Relaxed structures: Pna21 BeSiN2(010) on P42/mnm SnO2(100)

2 cells of BeSiN2(010) on 3 of SnO2(100), with [001] along [010]; the film is strained by +1.7% and −3.3% in the plane and +0.8% along its normal. The learned potential PET-MAD placed the film on the substrate, for up to three pairs of terminations. DFT then relaxed up to 6 Å on each side of the interface, with the rest of the substrate held and the rest of the film rigid, and the same atoms of each slab alone.

The interface (24 Be, 48 N, 48 O, 24 Si and 24 Sn atoms), relaxed in r2SCAN+rVV10:
168
Lattice="0 4.7519 0 -9.6145 0 0 0 0 50.4" pbc="T T F"
O -6.41 1.725 7.311
O -3.206 1.725 7.311
O -0.001 1.725 7.311
Sn -8.013 2.321 8.345
Sn -4.808 2.321 8.345
Sn -1.603 2.321 8.345
O -6.41 3.425 9.205
O -3.205 3.425 9.205
O 0 3.425 9.205
O -8.013 0.973 9.862
O -4.809 0.973 9.862
O -1.604 0.973 9.862
Sn -6.411 0.005 10.747
Sn -3.206 0.005 10.747
Sn -0.001 0.005 10.747
O -8.013 3.822 11.655
O -4.809 3.822 11.655
O -1.604 3.822 11.655
O -6.41 1.451 12.206
O -3.205 1.451 12.206
O 0 1.451 12.206
Sn -8.012 2.376 13.119
Sn -4.807 2.376 13.119
Sn -1.602 2.376 13.119
O -6.41 3.3 14.043
O -3.205 3.3 14.043
O 0 3.3 14.043
O -8.012 0.923 14.572
O -4.807 0.923 14.572
O -1.602 0.923 14.572
Sn -6.41 0 15.495
Sn -3.205 0 15.495
Sn 0 0 15.495
O -8.012 3.828 16.419
O -4.807 3.828 16.419
O -1.602 3.828 16.419
O -6.41 1.452 16.948
O -3.205 1.452 16.948
O 0 1.452 16.948
Sn -8.012 2.376 17.871
Sn -4.807 2.376 17.871
Sn -1.602 2.376 17.871
O -6.41 3.3 18.795
O -3.205 3.3 18.795
O 0 3.3 18.795
O -8.012 0.923 19.323
O -4.807 0.923 19.323
O -1.602 0.923 19.323
Sn -6.41 0 20.247
Sn -3.205 0 20.247
Sn 0 0 20.247
O -8.005 3.844 21.154
O -1.612 3.838 21.199
O -4.809 3.869 21.221
O -6.356 1.516 21.575
O -0.057 1.499 21.638
O -3.193 1.453 21.754
Sn -8.032 2.338 22.506
Sn -4.791 2.362 22.612
Sn -1.591 2.407 22.707
O -9.556 3.32 23.558
O -3.248 3.382 23.579
O -7.874 0.706 23.717
O -6.432 2.996 23.67
O -1.561 0.993 24.166
O -4.694 1.187 24.397
Sn -9.341 0.042 25.014
Sn -3.221 4.743 25.06
Sn -6.65 1.623 25.195
O -8.547 1.838 25.816
O -6.6 4.393 25.834
O -1.612 4.01 25.928
N -4.163 4.107 27.041
N -5.794 1.715 27.205
Be -9.18 2.355 27.159
N -9.09 4.082 27.152
Si -5.784 4.672 27.193
N -1.125 1.61 27.314
Be -4.314 2.478 27.419
Si -1.046 4.672 27.368
Be -8.258 4.695 28.527
N -8.285 1.73 28.636
Si -6.696 2.328 28.618
N -6.59 4.075 28.597
Be -3.447 4.682 28.622
N -3.509 1.733 28.674
Si -1.869 2.278 28.659
N -1.875 4.031 28.713
N -5.9 1.731 30.052
N -1.083 1.715 30.11
Si -9.078 2.303 30.078
Si -4.291 2.316 30.119
N -9.032 4.065 30.075
N -4.247 4.073 30.094
Be -5.873 4.681 30.078
Be -1.058 4.665 30.112
N -8.303 1.69 31.51
N -3.502 1.691 31.519
Be -6.684 2.3 31.534
Be -1.856 2.299 31.545
N -6.651 4.102 31.541
Si -8.269 4.682 31.506
Si -3.459 4.684 31.519
N -1.849 4.096 31.557
N -5.907 1.687 32.991
N -1.1 1.687 32.991
Be -9.074 2.299 32.966
Be -4.267 2.299 32.966
N -9.058 4.101 32.95
N -4.25 4.101 32.95
Si -5.862 4.686 32.978
Si -1.055 4.686 32.978
N -8.292 1.727 34.435
N -3.485 1.727 34.435
Si -6.679 2.307 34.413
Si -1.872 2.307 34.413
N -6.64 4.064 34.399
N -1.833 4.064 34.399
Be -8.277 4.671 34.422
Be -3.469 4.671 34.422
N -5.888 1.727 35.847
N -1.081 1.727 35.847
Si -9.083 2.308 35.869
Si -4.276 2.308 35.869
N -9.043 4.065 35.881
N -4.236 4.065 35.881
Be -5.873 4.671 35.859
Be -1.066 4.671 35.859
N -8.311 1.687 37.291
N -3.504 1.687 37.291
Be -6.671 2.298 37.316
Be -1.864 2.298 37.316
N -6.653 4.101 37.329
N -1.845 4.101 37.329
Si -8.265 4.686 37.302
Si -3.458 4.686 37.302
N -9.058 4.101 38.736
N -4.25 4.101 38.736
N -5.904 1.688 38.771
N -1.096 1.688 38.771
Be -9.074 2.299 38.751
Be -4.267 2.299 38.751
Si -5.862 4.686 38.764
Si -1.055 4.686 38.764
N -8.302 1.731 40.212
N -3.494 1.731 40.212
Si -6.683 2.309 40.18
Si -1.875 2.309 40.18
N -6.639 4.062 40.176
N -1.832 4.062 40.176
Be -8.273 4.678 40.159
Be -3.466 4.678 40.159
N -5.891 1.72 41.628
N -1.083 1.72 41.628
Si -9.09 2.3 41.673
Si -4.282 2.3 41.673
N -9.054 4.056 41.672
N -4.247 4.056 41.672
Be -5.843 4.656 41.707
Be -1.036 4.656 41.707
Si -8.034 0.019 42.843
Si -3.227 0.019 42.843
Be -6.792 2.436 42.886
Be -1.985 2.436 42.886
N -8.25 1.66 43.029
N -3.443 1.66 43.029
N -6.623 4.006 43.1
N -1.816 4.006 43.1

The strained slab of Pna21 BeSiN2(010) alone (24 Be, 48 N and 24 Si atoms), relaxed in r2SCAN+rVV10:
96
Lattice="0 4.7519 0 -9.6145 0 0 0 0 30.24" pbc="T T F"
N -9.024 4.003 7.145
N -4.216 4.003 7.145
N -5.843 1.655 7.22
N -1.036 1.655 7.22
Be -9.182 2.429 7.35
Be -4.375 2.429 7.35
Si -5.63 0.013 7.398
Si -0.822 0.013 7.398
Be -8.246 4.656 8.547
Be -3.439 4.656 8.547
N -8.289 1.711 8.627
N -3.482 1.711 8.627
Si -6.68 2.293 8.576
Si -1.873 2.293 8.575
N -6.651 4.054 8.58
N -1.843 4.053 8.58
N -5.894 1.725 10.044
N -1.086 1.726 10.044
Si -9.08 2.303 10.072
Si -4.273 2.303 10.072
N -9.042 4.061 10.077
N -4.234 4.061 10.077
Be -5.865 4.673 10.082
Be -1.057 4.673 10.081
N -8.301 1.685 11.49
N -3.494 1.685 11.49
Be -6.669 2.293 11.507
Be -1.862 2.293 11.508
N -6.65 4.096 11.52
N -1.843 4.096 11.52
Si -8.265 4.679 11.492
Si -3.458 4.679 11.492
Be -9.071 2.294 12.941
Be -4.263 2.294 12.941
N -9.054 4.096 12.925
N -4.247 4.096 12.925
N -5.903 1.682 12.966
N -1.096 1.682 12.966
Si -5.859 4.681 12.954
Si -1.051 4.681 12.954
N -8.288 1.722 14.411
N -3.481 1.722 14.411
Si -6.675 2.302 14.388
Si -1.868 2.302 14.388
N -6.636 4.059 14.374
N -1.829 4.059 14.374
Be -8.273 4.666 14.398
Be -3.466 4.666 14.398
N -5.885 1.722 15.822
N -1.077 1.722 15.822
Si -9.079 2.303 15.844
Si -4.272 2.303 15.844
Be -5.869 4.666 15.834
Be -1.062 4.666 15.834
N -9.04 4.061 15.856
N -4.232 4.061 15.856
N -8.307 1.682 17.266
N -3.5 1.682 17.266
Be -6.667 2.293 17.291
Be -1.86 2.293 17.291
N -6.649 4.096 17.304
N -1.842 4.096 17.304
Si -8.261 4.681 17.277
Si -3.454 4.681 17.277
N -5.9 1.683 18.746
N -1.093 1.683 18.746
Be -9.071 2.294 18.726
Be -4.263 2.294 18.726
N -9.054 4.096 18.711
N -4.247 4.096 18.711
Si -5.859 4.681 18.739
Si -1.051 4.681 18.739
Be -8.269 4.673 20.134
Be -3.462 4.673 20.134
N -8.298 1.726 20.187
N -3.491 1.726 20.187
Si -6.679 2.304 20.155
Si -1.872 2.304 20.155
N -6.636 4.057 20.151
N -1.828 4.057 20.151
N -5.887 1.715 21.603
N -1.08 1.715 21.603
Si -9.086 2.295 21.649
Si -4.279 2.295 21.649
N -9.051 4.051 21.647
N -4.244 4.051 21.647
Be -5.839 4.651 21.683
Be -1.032 4.651 21.683
Si -8.031 0.015 22.818
Si -3.224 0.015 22.818
Be -6.788 2.431 22.861
Be -1.981 2.431 22.861
N -8.247 1.655 23.004
N -3.439 1.655 23.004
N -6.619 4.001 23.075
N -1.812 4.001 23.075

The interface (24 Be, 48 N, 48 O, 24 Si and 24 Sn atoms), relaxed in r2SCAN+rVV10:
168
Lattice="0 4.7519 0 -9.6145 0 0 0 0 50.4" pbc="T T F"
O -6.41 1.725 7.273
O -3.206 1.725 7.273
O -0.001 1.725 7.273
Sn -8.013 2.321 8.307
Sn -4.808 2.321 8.307
Sn -1.603 2.321 8.307
O -6.41 3.425 9.166
O -3.205 3.425 9.166
O 0 3.425 9.166
O -8.013 0.973 9.824
O -4.809 0.973 9.824
O -1.604 0.973 9.824
Sn -6.411 0.005 10.709
Sn -3.206 0.005 10.709
Sn -0.001 0.005 10.709
O -8.013 3.822 11.617
O -4.809 3.822 11.617
O -1.604 3.822 11.617
O -6.41 1.451 12.168
O -3.205 1.451 12.168
O 0 1.451 12.168
Sn -8.012 2.376 13.081
Sn -4.807 2.376 13.081
Sn -1.602 2.376 13.081
O -6.41 3.3 14.004
O -3.205 3.3 14.004
O 0 3.3 14.004
O -8.012 0.923 14.533
O -4.807 0.923 14.533
O -1.602 0.923 14.533
Sn -6.41 0 15.457
Sn -3.205 0 15.457
Sn 0 0 15.457
O -8.012 3.828 16.38
O -4.807 3.828 16.38
O -1.602 3.828 16.38
O -6.41 1.452 16.909
O -3.205 1.452 16.909
O 0 1.452 16.909
Sn -8.012 2.376 17.833
Sn -4.807 2.376 17.833
Sn -1.602 2.376 17.833
O -6.41 3.3 18.756
O -3.205 3.3 18.756
O 0 3.3 18.756
O -8.012 0.923 19.285
O -4.807 0.923 19.285
O -1.602 0.923 19.285
Sn -6.41 0 20.209
Sn -3.205 0 20.209
Sn 0 0 20.209
O -4.817 3.839 21.146
O -1.594 3.835 21.122
O -8.011 3.872 21.187
O -9.561 1.507 21.544
O -3.248 1.483 21.62
O -6.402 1.464 21.712
Sn -1.614 2.327 22.5
Sn -8.001 2.373 22.581
Sn -4.793 2.425 22.642
O -3.156 3.341 23.498
O -6.437 3.393 23.542
O -0.031 2.965 23.645
O -1.427 0.683 23.742
O -4.775 0.969 24.054
O -7.863 1.221 24.371
Sn -6.374 0.04 24.979
Sn -3.016 0.089 24.956
Sn -0.188 1.578 25.203
O -2.384 1.804 25.753
O -9.391 4.263 25.803
O -4.625 3.974 25.874
N -5.256 1.489 27.238
Be -1.993 2.222 27.232
N -6.788 3.931 27.188
N -2.039 3.98 27.222
N -0.351 1.581 27.272
Si -5.17 4.58 27.346
Si -0.425 4.569 27.253
Be -6.61 2.26 27.478
Be -4.385 2.147 28.598
Be -9.186 2.203 28.622
N -9.214 3.974 28.649
Si -7.62 4.579 28.626
N -7.571 1.582 28.682
N -2.77 1.561 28.677
N -4.385 3.932 28.7
Si -2.785 4.561 28.663
N -5.176 1.591 30.132
N -0.364 1.601 30.117
Si -6.784 2.184 30.115
Si -1.981 2.183 30.091
N -6.825 3.946 30.051
N -2.004 3.943 30.089
Be -5.189 4.55 30.13
Be -0.38 4.556 30.116
N -7.58 1.603 31.537
N -2.765 1.602 31.533
Si -9.198 2.186 31.549
Be -7.598 4.555 31.537
Be -2.784 4.552 31.54
Si -4.38 2.182 31.553
N -9.223 3.945 31.566
N -4.42 3.941 31.57
N -5.159 1.566 32.973
N -0.352 1.566 32.973
Be -6.796 2.173 32.997
Be -1.989 2.173 32.997
N -6.811 3.981 33.01
N -2.004 3.981 33.01
Si -5.199 4.561 32.987
Si -0.391 4.561 32.987
Be -9.2 2.173 34.434
Be -4.392 2.173 34.434
N -9.215 3.981 34.421
N -4.408 3.981 34.421
Si -7.602 4.562 34.443
Si -2.795 4.562 34.443
N -7.563 1.568 34.455
N -2.755 1.568 34.455
N -5.172 1.604 35.903
N -0.365 1.604 35.903
Si -6.784 2.189 35.877
Si -1.977 2.189 35.877
N -6.83 3.941 35.865
N -2.023 3.941 35.865
Be -5.19 4.553 35.89
Be -0.383 4.553 35.89
N -7.577 1.604 37.31
N -2.77 1.604 37.31
Si -9.189 2.189 37.338
Si -4.382 2.189 37.338
Be -7.594 4.554 37.325
Be -2.787 4.554 37.325
N -9.234 3.941 37.35
N -4.426 3.941 37.35
N -5.159 1.566 38.758
N -0.352 1.566 38.758
Be -6.796 2.173 38.782
Be -1.989 2.173 38.782
N -6.811 3.979 38.789
N -2.004 3.979 38.789
Si -5.199 4.561 38.772
Si -0.391 4.561 38.772
N -7.557 1.569 40.23
N -2.749 1.569 40.23
Be -9.191 2.184 40.173
Be -4.384 2.184 40.173
N -9.219 3.975 40.198
N -4.412 3.975 40.198
Si -7.606 4.562 40.209
Si -2.799 4.562 40.209
N -5.192 1.583 41.698
N -0.385 1.583 41.698
Si -6.787 2.183 41.675
Si -1.98 2.183 41.675
N -6.842 3.94 41.651
N -2.035 3.94 41.651
Be -5.217 4.548 41.752
Be -0.41 4.548 41.752
Si -9.052 2.347 42.892
Si -4.244 2.347 42.892
Be -7.793 4.665 42.889
Be -2.985 4.665 42.889
N -7.604 1.532 43.049
N -2.797 1.532 43.049
N -9.216 3.949 43.118
N -4.409 3.949 43.118

The strained slab of Pna21 BeSiN2(010) alone (24 Be, 48 N and 24 Si atoms), relaxed in r2SCAN+rVV10:
96
Lattice="0 4.7519 0 -9.6145 0 0 0 0 30.24" pbc="T T F"
N -5.151 1.581 7.154
N -0.343 1.581 7.154
N -6.761 3.92 7.215
N -1.953 3.92 7.215
Be -6.582 2.294 7.373
Be -1.775 2.293 7.373
Si -5.307 4.728 7.364
Si -0.5 4.728 7.364
Be -9.148 2.182 8.515
Be -4.34 2.182 8.515
N -7.533 1.577 8.624
N -2.725 1.576 8.624
N -9.175 3.967 8.574
N -4.367 3.967 8.574
Si -7.576 4.567 8.595
Si -2.769 4.567 8.595
N -6.809 3.957 10.048
N -2.002 3.957 10.048
N -5.148 1.608 10.078
N -0.341 1.608 10.078
Si -6.763 2.194 10.063
Si -1.956 2.194 10.063
Be -5.179 4.568 10.093
Be -0.372 4.568 10.093
N -7.556 1.611 11.492
N -2.749 1.611 11.492
Si -9.171 2.192 11.506
Si -4.363 2.192 11.506
N -9.207 3.953 11.519
N -4.4 3.953 11.519
Be -7.574 4.562 11.498
Be -2.767 4.562 11.498
N -5.139 1.576 12.929
N -0.332 1.576 12.929
Si -5.178 4.571 12.942
Si -0.371 4.571 12.942
Be -6.776 2.183 12.952
Be -1.969 2.183 12.952
N -6.791 3.991 12.965
N -1.984 3.991 12.965
N -7.543 1.577 14.411
N -2.735 1.577 14.411
Be -9.18 2.183 14.389
Be -4.372 2.183 14.389
N -9.195 3.991 14.376
N -4.388 3.991 14.376
Si -7.582 4.572 14.399
Si -2.775 4.572 14.399
Si -6.764 2.198 15.832
Si -1.957 2.198 15.832
N -6.81 3.951 15.821
N -2.003 3.951 15.821
Be -5.17 4.562 15.845
Be -0.363 4.562 15.845
N -5.152 1.613 15.859
N -0.345 1.613 15.859
N -7.557 1.613 17.265
N -2.75 1.613 17.265
Si -9.169 2.199 17.293
Si -4.362 2.199 17.293
N -9.214 3.951 17.306
N -4.406 3.951 17.306
Be -7.574 4.563 17.28
Be -2.767 4.563 17.28
N -5.139 1.576 18.714
N -0.332 1.576 18.714
Be -6.776 2.183 18.737
Be -1.969 2.183 18.737
N -6.792 3.989 18.744
N -1.984 3.989 18.744
Si -5.178 4.571 18.727
Si -0.371 4.571 18.727
Be -9.171 2.193 20.128
Be -4.364 2.193 20.128
N -7.537 1.578 20.185
N -2.729 1.578 20.185
N -9.199 3.985 20.154
N -4.392 3.985 20.154
Si -7.586 4.571 20.164
Si -2.779 4.571 20.164
Si -6.767 2.193 21.63
Si -1.96 2.193 21.63
N -6.822 3.949 21.607
N -2.015 3.949 21.607
N -5.172 1.592 21.653
N -0.365 1.592 21.653
Be -5.197 4.558 21.708
Be -0.39 4.558 21.708
Si -9.031 2.356 22.847
Si -4.224 2.356 22.847
Be -7.772 4.675 22.844
Be -2.965 4.675 22.844
N -7.584 1.541 23.005
N -2.777 1.541 23.005
N -9.196 3.959 23.073
N -4.389 3.959 23.073
